Crystal record: Fe7InCN (F-43m)

Fe7InCN was modelled from Fe7InN2 (Fm-3m; itself a constructed crystal) by replacing 50% of the N by C in an ordered pattern.

Structure relaxed by r2SCAN in our DFT code. Relaxed separately: PBEsol (our DFT code).

Computing times, on virtual CPUs of a shared AMD EPYC server
Method | k-points | One run
r2SCAN (our DFT code) | 7×7×7 | 82 s on 1 CPU
r2SCAN (VASP) | 7×7×7 | not given
PBEsol (our DFT code) | 7×7×7 | 48 s on 1 CPU
LAK (VASP) | 7×7×7 | not given
PBEsol+DMFT (w2dynamics) | 14×14×14 | not given
One run is the wall time to compute the 10-atom cell from scratch, at fixed geometry with those k-points, plus any analysis of its bands, orbitals and charges, which differs between methods. DMFT's k-points and times are for primitive cells, which can have fewer atoms, and one run covers its bands and all the iterations of its loop.

r2SCAN tends to overstate a metal's moments. The formation energy's elemental references include diamond-cubic C. The spins were started parallel, and another order may lie lower.

Method | Formation energy (eV/atom) | Spin moment per atom (μB) | Volume per atom (Å³) | Bulk modulus (GPa)
r2SCAN | 0.071 | 1.82 | 11.57 | 183
PBEsol | −0.025 | 1.02 | 10.52 | 242

It has no band gap in r2SCAN, and the states at the Fermi level are mainly Fe d. LDA in the program GPAW has no result, as it didn't converge within the allowed steps. The hybrid HSE06 in our DFT code has no result, as its electronic state failed the program's own checks. Dynamical mean-field theory (PBEsol+DMFT in w2dynamics; U = 7.2 eV and J = 0.82 eV on Fe d; a static U of 6 eV on N p) describes the paramagnet at 600 K. Such results depend on U and J, and some true Mott insulators stay metals. The paramagnet is a metal whose carriers scatter off the localised d electrons of Fe, so no mass enhancement is given. It has unscreened d moments of up to 2.9 μB.

At 0 K, PBEsol finds no imaginary vibration at the zone centre, though the machine-learned potential SevenNet-l3i5 finds a vibration that is very soft or unstable. In r2SCAN it is unstable against its elements.

The crystal is cubic (F-43m). Its primitive cell in JSON:
{"lattice_angstrom": [[-2.7344, -2.7344, 3.867], [-2.7344, 2.7344, 3.867], [-5.4688, 0.0, 0.0]], "species": ["C", "N", "Fe", "Fe", "Fe", "Fe", "Fe", "Fe", "Fe", "In"], "fractional": [[0.25, 0.25, 0.25], [0.75, 0.75, 0.75], [0.0, 0.0, 0.0], [0.5002, 0.9998, 0.9998], [0.5002, 0.9998, 0.5002], [0.9998, 0.5002, 0.5002], [0.9998, 0.5002, 0.9998], [0.5002, 0.5002, 0.9998], [0.9998, 0.9998, 0.5002], [0.5, 0.5, 0.5]]}